Relaxed structures: P-3m1 PtTe2(0001) on P6222 NbGe2(10-11)

8 cells of PtTe2(0001) on 3 of NbGe2(10-11), with [11-20] along [2-1-1-3]; the film is strained by +4.0% and +1.3% in the plane and −3.6% along its normal. The learned potential PET-MAD placed the film on the substrate, for up to three pairs of terminations. DFT then relaxed up to 6 Å on each side of the interface, with the rest of the substrate held and the rest of the film rigid, and the same atoms of each slab alone.

The interface (72 Ge, 36 Nb, 24 Pt and 48 Te atoms), relaxed in r2SCAN+rVV10:
180
Lattice="2.4785 8.015 0 -12.3923 8.015 0 0 0 43.2" pbc="T T F"
Ge -6.485 4.797 7.256
Ge -1.529 4.797 7.256
Ge -11.124 7.434 7.284
Ge -6.168 7.434 7.284
Ge -1.211 7.434 7.284
Ge -8.964 12.812 7.256
Ge 0.1 2.177 7.834
Ge -7.335 10.192 7.834
Ge -2.378 10.192 7.834
Ge -3.735 5.346 8.437
Ge 1.222 5.346 8.437
Ge -6.213 13.361 8.437
Nb -8.653 7.961 8.527
Nb -3.696 7.961 8.527
Nb 1.261 7.961 8.527
Nb -2.475 3.028 9.078
Nb -9.911 11.043 9.078
Nb -4.954 11.043 9.078
Ge -11.13 8.724 9.646
Ge -6.173 8.724 9.646
Ge -1.217 8.724 9.646
Nb -6.174 6.078 9.783
Nb -1.217 6.078 9.783
Nb -8.652 14.093 9.783
Ge -4.932 3.75 10.168
Ge 0.025 3.75 10.168
Ge -7.41 11.765 10.168
Ge -1.2 1.488 10.875
Ge -8.638 6.824 10.902
Ge -3.681 6.824 10.902
Ge 1.276 6.824 10.902
Ge -8.635 9.503 10.875
Ge -3.678 9.503 10.875
Ge -2.483 4.535 11.492
Ge -9.918 12.55 11.492
Ge -4.961 12.55 11.492
Ge -11.177 7.608 12.085
Ge -6.22 7.608 12.085
Ge -1.263 7.608 12.085
Nb -11.149 10.289 12.115
Nb -6.192 10.289 12.115
Nb -1.235 10.289 12.115
Nb -4.957 5.322 12.704
Nb 0 5.322 12.704
Nb -7.435 13.337 12.704
Ge -1.265 3.041 13.321
Nb -8.675 8.377 13.309
Nb -3.718 8.377 13.309
Nb 1.239 8.377 13.309
Ge -8.7 11.056 13.321
Ge -3.743 11.056 13.321
Ge -7.435 6.072 13.888
Ge -2.478 6.072 13.888
Ge -9.914 14.087 13.888
Ge -3.692 3.792 14.505
Ge -11.128 9.151 14.529
Ge -6.171 9.151 14.529
Ge -1.214 9.151 14.529
Ge -11.128 11.807 14.505
Ge -6.171 11.807 14.505
Ge -9.914 6.87 15.146
Ge -4.957 6.87 15.146
Ge 0 6.87 15.146
Ge -1.27 1.889 15.724
Nb -6.2 4.563 15.714
Nb -1.251 4.56 15.716
Ge -8.714 9.905 15.715
Ge -3.743 9.91 15.714
Nb -8.683 12.577 15.72
Nb -7.46 7.622 16.316
Nb -2.498 7.628 16.322
Nb -9.928 15.636 16.325
Nb -6.211 10.672 16.942
Nb -3.729 2.654 16.962
Ge -3.748 5.324 16.989
Ge 1.218 5.319 16.967
Nb -11.173 10.648 16.966
Ge -6.238 13.335 16.997
Ge -9.93 8.367 17.51
Ge -4.958 8.401 17.503
Ge -0.008 8.384 17.51
Ge -6.15 6.126 18.051
Ge -1.197 6.106 18.053
Ge -3.719 11.448 18.142
Ge -8.634 14.114 18.122
Ge -1.217 3.427 18.153
Ge -8.67 11.452 18.154
Ge -7.45 9.156 18.79
Ge -0.03 1.117 18.88
Ge -2.479 9.185 18.886
Nb 1.261 6.832 19.248
Nb -3.677 6.886 19.237
Nb -8.629 6.879 19.253
Ge 1.185 4.214 19.478
Ge -3.72 4.318 19.576
Ge -6.215 12.281 19.552
Nb -9.943 9.898 19.884
Nb -2.514 1.999 19.987
Nb -4.997 9.924 19.951
Nb -6.229 5.052 20.414
Nb -1.257 5.061 20.422
Ge -11.033 7.529 20.549
Ge -6.098 7.605 20.475
Ge -1.015 7.647 20.49
Nb -8.761 12.922 20.511
Ge -7.478 10.542 21.001
Ge -2.613 10.766 21.014
Ge -0.059 2.667 21.126
Te -10.686 12.111 22.68
Te -8.49 8.755 22.893
Te -4.54 9.603 22.917
Te -2.945 2.456 22.961
Te -1.614 6.371 22.971
Te -7.313 12.773 23.048
Te -5.701 5.58 23.067
Te 2.35 7.739 23.1
Pt -3.429 4.867 24.343
Pt -6.244 7.946 24.311
Pt -2.251 8.856 24.296
Pt -4.959 11.956 24.323
Pt 0.671 5.983 24.374
Pt -10.277 7.041 24.421
Pt -8.931 11.036 24.409
Pt -0.697 1.894 24.457
Te -1.095 4.229 25.585
Te -3.942 7.231 25.638
Te -10.746 9.421 25.613
Te -2.72 11.213 25.635
Te -7.992 6.339 25.661
Te -0.041 8.228 25.728
Te -6.675 10.256 25.655
Te -9.518 13.329 25.76
Te -2.872 2.648 28.123
Te -5.66 5.654 28.123
Te -1.632 6.655 28.123
Te -8.448 8.659 28.123
Te -4.421 9.661 28.123
Te -11.237 11.665 28.123
Te -7.209 12.667 28.123
Te -9.997 15.672 28.123
Pt -0.592 1.982 29.432
Pt -3.381 4.988 29.432
Pt 0.647 5.989 29.432
Pt -10.196 6.991 29.432
Pt -6.169 7.993 29.432
Pt -2.141 8.995 29.432
Pt -8.957 10.999 29.432
Pt -4.93 12.001 29.432
Te -5.125 3.318 30.741
Te -1.098 4.32 30.741
Te -7.914 6.324 30.741
Te -3.886 7.325 30.741
Te 0.141 8.327 30.741
Te -10.702 9.329 30.741
Te -6.674 10.331 30.741
Te -9.463 13.337 30.741
Te -2.801 2.659 33.31
Te -5.59 5.665 33.31
Te -1.562 6.667 33.31
Te -8.378 8.67 33.31
Te -4.35 9.672 33.31
Te -11.166 11.676 33.31
Te -7.139 12.678 33.31
Te -9.927 15.683 33.31
Pt -0.52 1.991 34.619
Pt -3.308 4.997 34.619
Pt 0.72 5.999 34.619
Pt -10.124 7.001 34.619
Pt -6.096 8.003 34.619
Pt -2.069 9.004 34.619
Pt -8.884 11.008 34.619
Pt -4.857 12.01 34.619
Te -5.048 3.331 35.943
Te -1.02 4.333 35.943
Te -7.836 6.337 35.943
Te -3.809 7.339 35.943
Te 0.219 8.34 35.943
Te -10.624 9.342 35.943
Te -6.597 10.344 35.943
Te -9.385 13.35 35.943

The strained slab of P-3m1 PtTe2(0001) alone (24 Pt and 48 Te atoms), relaxed in r2SCAN+rVV10:
72
Lattice="2.4785 8.015 0 -12.3923 8.015 0 0 0 26.88" pbc="T T F"
Te -2.978 2.613 6.979
Te 1.05 3.615 6.978
Te -5.766 5.618 6.978
Te -1.738 6.62 6.978
Te 2.289 7.622 6.978
Te -8.554 8.624 6.978
Te -4.527 9.626 6.979
Te -7.315 12.632 6.978
Pt -0.694 1.947 8.307
Pt -3.482 4.953 8.307
Pt 0.545 5.955 8.307
Pt -10.298 6.957 8.307
Pt -6.27 7.958 8.307
Pt -2.243 8.96 8.307
Pt -9.059 10.964 8.307
Pt -5.031 11.966 8.307
Te -1.196 4.285 9.607
Te -8.012 6.289 9.607
Te -3.984 7.291 9.607
Te 0.043 8.293 9.607
Te -10.8 9.295 9.607
Te -6.772 10.297 9.607
Te -2.745 11.298 9.607
Te -9.561 13.302 9.607
Te -2.915 2.649 12.138
Te 1.112 3.651 12.138
Te -5.704 5.654 12.138
Te -1.676 6.656 12.138
Te 2.352 7.658 12.138
Te -8.492 8.66 12.138
Te -4.464 9.662 12.138
Te -7.252 12.668 12.138
Pt -0.636 1.983 13.447
Pt -3.424 4.989 13.447
Pt 0.603 5.99 13.447
Pt -10.24 6.992 13.447
Pt -6.212 7.994 13.447
Pt -2.185 8.996 13.447
Pt -9.001 11 13.447
Pt -4.973 12.002 13.447
Te -1.141 4.321 14.756
Te -7.957 6.324 14.756
Te -3.93 7.326 14.756
Te 0.098 8.328 14.756
Te -10.745 9.33 14.756
Te -6.718 10.332 14.756
Te -2.691 11.334 14.756
Te -9.506 13.337 14.756
Te -2.845 2.66 17.325
Te -5.633 5.666 17.325
Te -1.606 6.667 17.325
Te -8.421 8.671 17.325
Te -4.394 9.673 17.325
Te -11.21 11.677 17.325
Te -7.182 12.679 17.325
Te -9.97 15.684 17.325
Pt -0.563 1.992 18.634
Pt -3.352 4.998 18.634
Pt 0.676 6 18.634
Pt -10.167 7.002 18.634
Pt -6.14 8.004 18.634
Pt -2.112 9.005 18.634
Pt -8.928 11.009 18.634
Pt -4.901 12.011 18.634
Te -5.091 3.332 19.958
Te -1.064 4.334 19.958
Te -7.88 6.338 19.958
Te -3.852 7.34 19.958
Te 0.175 8.341 19.958
Te -10.668 9.343 19.958
Te -6.64 10.345 19.958
Te -9.429 13.351 19.958

The interface (72 Ge, 36 Nb, 24 Pt and 48 Te atoms), relaxed in r2SCAN+rVV10:
180
Lattice="2.4785 8.015 0 -12.3923 8.015 0 0 0 43.2" pbc="T T F"
Ge -11.141 7.902 7.112
Ge -6.184 7.902 7.112
Ge -1.227 7.902 7.112
Ge 0.013 2.322 7.563
Ge -7.422 10.337 7.563
Ge -2.465 10.337 7.563
Ge -3.449 5.344 8.065
Ge 1.507 5.344 8.065
Ge -5.928 13.359 8.065
Nb -8.679 7.931 8.239
Nb -3.723 7.931 8.239
Nb 1.234 7.931 8.239
Nb -2.485 2.991 8.774
Nb -9.92 11.006 8.774
Nb -4.963 11.006 8.774
Nb -6.165 6.115 9.463
Nb -1.208 6.115 9.463
Ge -11.156 8.77 9.476
Ge -6.199 8.77 9.476
Ge -1.242 8.77 9.476
Nb -8.643 14.13 9.463
Ge -4.924 3.809 9.811
Ge 0.033 3.809 9.811
Ge -7.403 11.824 9.811
Ge -1.188 1.495 10.57
Ge -8.65 6.814 10.599
Ge -3.693 6.814 10.599
Ge 1.264 6.814 10.599
Ge -8.623 9.51 10.57
Ge -3.666 9.51 10.57
Ge -2.472 4.545 11.181
Ge -9.907 12.56 11.181
Ge -4.95 12.56 11.181
Ge -11.181 7.59 11.808
Ge -6.225 7.59 11.808
Ge -1.268 7.59 11.808
Nb -11.159 10.299 11.797
Nb -6.202 10.299 11.797
Nb -1.245 10.299 11.797
Nb -4.958 5.319 12.417
Nb -0.001 5.319 12.417
Nb -7.437 13.334 12.417
Ge -1.265 3.041 13.014
Nb -8.675 8.377 13.002
Nb -3.718 8.377 13.002
Nb 1.239 8.377 13.002
Ge -8.7 11.056 13.014
Ge -3.743 11.056 13.014
Ge -7.435 6.072 13.581
Ge -2.478 6.072 13.581
Ge -9.914 14.087 13.581
Ge -3.692 3.792 14.197
Ge -11.128 9.151 14.222
Ge -6.171 9.151 14.222
Ge -1.214 9.151 14.222
Ge -11.128 11.807 14.197
Ge -6.171 11.807 14.197
Ge -9.914 6.87 14.839
Ge -4.957 6.87 14.839
Ge 0 6.87 14.839
Ge -1.265 1.887 15.406
Nb -6.196 4.566 15.418
Nb -1.239 4.566 15.418
Ge -8.7 9.902 15.406
Ge -3.743 9.902 15.406
Nb -8.675 12.581 15.418
Nb -7.445 7.624 16.009
Nb -2.48 7.62 15.994
Nb -9.912 15.645 16.023
Nb -3.714 2.661 16.632
Nb -6.209 10.657 16.64
Ge -6.214 13.349 16.631
Ge -3.728 5.324 16.663
Ge 1.215 5.308 16.679
Nb -11.166 10.663 16.669
Ge -9.919 8.383 17.217
Ge -4.966 8.382 17.171
Ge 0.007 8.409 17.191
Ge -6.152 6.133 17.807
Ge -1.182 6.115 17.802
Ge -3.667 11.495 17.841
Ge -8.63 14.144 17.838
Ge -1.196 3.444 17.907
Ge -8.684 11.477 17.872
Ge -2.504 9.151 18.427
Ge -7.443 9.129 18.521
Ge 0.044 1.157 18.662
Nb -8.601 6.833 18.945
Nb -3.711 6.86 18.913
Nb 1.277 6.88 18.879
Ge -6.22 12.163 19.028
Ge -3.744 4.152 19.208
Ge 1.254 4.257 19.374
Nb -4.949 9.907 19.526
Nb -2.494 1.873 19.672
Nb -9.892 9.957 19.679
Nb -6.246 5.002 20.189
Ge -1.233 7.656 20.15
Nb -1.301 5.068 20.273
Ge -10.827 7.637 20.338
Ge -6.012 7.629 20.3
Nb -8.601 13.105 20.255
Ge -2.59 10.48 20.78
Ge -7.464 10.635 20.772
Ge -0.198 2.704 20.878
Ge -3.733 5.807 21.354
Ge 0.898 6.571 21.379
Ge -6.154 13.294 21.355
Te -10.713 10.029 22.825
Te 0.201 8.975 22.879
Te -9.38 13.851 23.039
Te -5.149 4.078 23.099
Te -1.071 5.012 23.117
Te -3.9 7.993 23.171
Te -7.874 7.098 23.361
Te -6.608 11.03 23.419
Pt 0.005 0.318 24.277
Pt -2.803 3.359 24.441
Pt 1.225 4.304 24.411
Pt -1.588 7.363 24.423
Pt -5.599 6.392 24.627
Pt -8.382 9.4 24.636
Pt -4.34 10.351 24.623
Pt -7.123 13.398 24.666
Te -0.527 2.621 25.646
Te 0.739 6.735 25.665
Te -2.007 9.685 25.74
Te -3.293 5.686 25.805
Te -10.212 7.771 25.777
Te -8.977 11.705 25.846
Te -4.798 12.702 25.942
Te -6.046 8.692 26.016
Te -5.046 4.042 28.295
Te -1.019 5.044 28.295
Te -7.834 7.048 28.295
Te -3.807 8.05 28.295
Te 0.221 9.051 28.295
Te -10.623 10.053 28.295
Te -6.595 11.055 28.295
Te -9.383 14.061 28.295
Pt 0.022 0.371 29.604
Pt -2.767 3.376 29.604
Pt 1.261 4.378 29.604
Pt -5.555 6.382 29.604
Pt -1.527 7.384 29.604
Pt -8.343 9.388 29.604
Pt -4.316 10.389 29.604
Pt -7.104 13.395 29.604
Te -0.484 2.708 30.912
Te -3.272 5.714 30.912
Te 0.755 6.716 30.912
Te -10.088 7.718 30.912
Te -6.061 8.72 30.912
Te -2.033 9.722 30.912
Te -8.849 11.725 30.912
Te -4.821 12.727 30.912
Te -4.976 4.053 33.481
Te -0.948 5.055 33.481
Te -7.764 7.059 33.481
Te -3.736 8.061 33.481
Te 0.291 9.063 33.481
Te -10.552 10.065 33.481
Te -6.525 11.066 33.481
Te -9.313 14.072 33.481
Pt 0.094 0.38 34.79
Pt -2.694 3.386 34.79
Pt 1.333 4.388 34.79
Pt -5.482 6.391 34.79
Pt -1.455 7.393 34.79
Pt -8.271 9.397 34.79
Pt -4.243 10.399 34.79
Pt -7.031 13.404 34.79
Te -0.406 2.722 36.114
Te -7.222 4.725 36.114
Te -3.195 5.727 36.114
Te 0.833 6.729 36.114
Te -10.01 7.731 36.114
Te -5.983 8.733 36.114
Te -1.955 9.735 36.114
Te -8.771 11.739 36.114

The interface (72 Ge, 36 Nb, 24 Pt and 48 Te atoms), relaxed in r2SCAN+rVV10:
180
Lattice="2.4785 8.015 0 -12.3923 8.015 0 0 0 43.2" pbc="T T F"
Ge -0.061 2.209 7.114
Ge -7.497 10.224 7.114
Ge -2.54 10.224 7.114
Ge -3.542 5.322 7.667
Ge 1.415 5.322 7.667
Ge -6.02 13.337 7.667
Nb -8.682 7.911 7.848
Nb -3.726 7.911 7.848
Nb 1.231 7.911 7.848
Nb -2.493 2.966 8.334
Nb -9.929 10.981 8.334
Nb -4.972 10.981 8.334
Ge -11.15 8.63 8.53
Ge -6.193 8.63 8.53
Ge -1.236 8.63 8.53
Nb -6.177 6.048 8.959
Nb -1.22 6.048 8.959
Nb -8.655 14.062 8.959
Ge -4.947 3.711 9.302
Ge 0.01 3.711 9.302
Ge -7.425 11.726 9.302
Ge -1.247 1.471 10.114
Ge -8.669 6.81 10.149
Ge -3.712 6.81 10.149
Ge 1.245 6.81 10.149
Ge -8.682 9.486 10.114
Ge -3.725 9.486 10.114
Ge -2.479 4.536 10.718
Ge -9.915 12.551 10.718
Ge -4.958 12.551 10.718
Ge -11.189 7.613 11.234
Ge -6.232 7.613 11.234
Ge -1.275 7.613 11.234
Nb -11.158 10.291 11.323
Nb -6.201 10.291 11.323
Nb -1.244 10.291 11.323
Nb -4.965 5.316 11.937
Nb -0.008 5.316 11.937
Nb -7.444 13.331 11.937
Ge -1.265 3.041 12.528
Nb -8.675 8.377 12.515
Nb -3.718 8.377 12.515
Nb 1.239 8.377 12.515
Ge -8.7 11.056 12.528
Ge -3.743 11.056 12.528
Ge -7.435 6.072 13.095
Ge -2.478 6.072 13.095
Ge -9.914 14.087 13.095
Ge -3.692 3.792 13.712
Ge -11.128 9.151 13.736
Ge -6.171 9.151 13.736
Ge -1.214 9.151 13.736
Ge -11.128 11.807 13.712
Ge -6.171 11.807 13.712
Ge -9.914 6.87 14.353
Ge -4.957 6.87 14.353
Ge 0 6.87 14.353
Ge -1.265 1.887 14.92
Nb -6.196 4.566 14.932
Nb -1.239 4.566 14.932
Ge -8.7 9.902 14.92
Ge -3.743 9.902 14.92
Nb -8.675 12.581 14.932
Nb -7.435 7.621 15.537
Nb -2.478 7.621 15.537
Nb -9.914 15.636 15.537
Nb -3.722 2.655 16.14
Ge 1.221 5.332 16.149
Nb -11.172 10.653 16.141
Nb -6.201 10.672 16.137
Ge -3.742 5.329 16.168
Ge -6.21 13.354 16.157
Ge -9.913 8.39 16.733
Ge -4.963 8.391 16.724
Ge -0.001 8.387 16.738
Ge -8.644 14.148 17.344
Ge -1.203 3.429 17.388
Ge -6.167 6.117 17.387
Ge -1.205 6.111 17.371
Ge -8.629 11.451 17.369
Ge -3.665 11.452 17.383
Ge -7.409 9.145 17.999
Ge -2.439 9.161 18.02
Ge 0.029 1.113 18.05
Ge 1.224 4.16 18.521
Nb 1.246 6.842 18.496
Nb -8.68 6.872 18.514
Nb -3.7 6.873 18.475
Ge -3.688 4.213 18.635
Ge -6.192 12.201 18.552
Nb -2.501 1.901 19.137
Nb -9.944 9.908 19.121
Nb -4.995 9.902 19.112
Nb -8.712 13.013 19.674
Nb -6.233 4.957 19.815
Nb -1.237 4.991 19.799
Ge -11.106 7.595 19.943
Ge -6.196 7.585 19.905
Ge -1.2 7.594 19.876
Ge -2.478 10.674 20.328
Ge -0.028 2.662 20.4
Ge -7.47 10.723 20.355
Ge 1.249 5.38 20.834
Ge 1.292 8.258 20.849
Ge -8.519 8.354 20.766
Ge -3.568 8.354 20.79
Ge -3.955 5.759 20.909
Ge -6.29 13.48 20.871
Te -2.054 5.228 22.77
Te -6.154 4.335 22.973
Te -0.767 9.255 23.059
Te 0.721 2.345 23.24
Te -8.907 7.265 23.229
Te -4.856 8.305 23.169
Te -7.683 11.277 23.205
Te -10.425 14.344 23.328
Pt -3.814 3.626 24.29
Pt -2.561 7.639 24.405
Pt 0.238 4.637 24.539
Pt -6.591 6.6 24.467
Pt -5.364 10.668 24.452
Pt 1.424 8.694 24.565
Pt -9.368 9.634 24.565
Pt -8.176 13.592 24.605
Te -1.599 3.056 25.731
Te -4.282 5.925 25.664
Te -3.042 10.037 25.672
Te -0.355 6.964 25.755
Te -7.049 8.948 25.816
Te -5.848 12.958 25.825
Te -11.141 7.982 25.899
Te -9.856 11.921 25.923
Te -6.053 4.312 28.272
Te -2.025 5.313 28.272
Te -8.841 7.317 28.272
Te -4.813 8.319 28.272
Te -0.786 9.321 28.272
Te -11.629 10.323 28.272
Te -7.602 11.325 28.272
Te -10.39 14.33 28.272
Pt -0.985 0.64 29.581
Pt -3.773 3.646 29.581
Pt 0.254 4.648 29.581
Pt -6.561 6.651 29.581
Pt -2.534 7.653 29.581
Pt -9.35 9.657 29.581
Pt -5.322 10.659 29.581
Pt -8.111 13.665 29.581
Te -1.491 2.978 30.89
Te -4.279 5.984 30.89
Te -0.251 6.985 30.89
Te -11.095 7.987 30.89
Te -7.067 8.989 30.89
Te -3.04 9.991 30.89
Te -9.855 11.995 30.89
Te -5.828 12.997 30.89
Te -5.982 4.323 33.459
Te -1.955 5.325 33.459
Te -8.771 7.328 33.459
Te -4.743 8.33 33.459
Te -0.716 9.332 33.459
Te -11.559 10.334 33.459
Te -7.531 11.336 33.459
Te -10.32 14.341 33.459
Pt -0.912 0.649 34.767
Pt -3.701 3.655 34.767
Pt 0.327 4.657 34.767
Pt -6.489 6.661 34.767
Pt -2.461 7.663 34.767
Pt -9.277 9.666 34.767
Pt -5.25 10.668 34.767
Pt -8.038 13.674 34.767
Te -1.413 2.991 36.092
Te -4.201 5.997 36.092
Te -0.174 6.999 36.092
Te -11.017 8 36.092
Te -6.989 9.002 36.092
Te -2.962 10.004 36.092
Te -9.778 12.008 36.092
Te -5.75 13.01 36.092
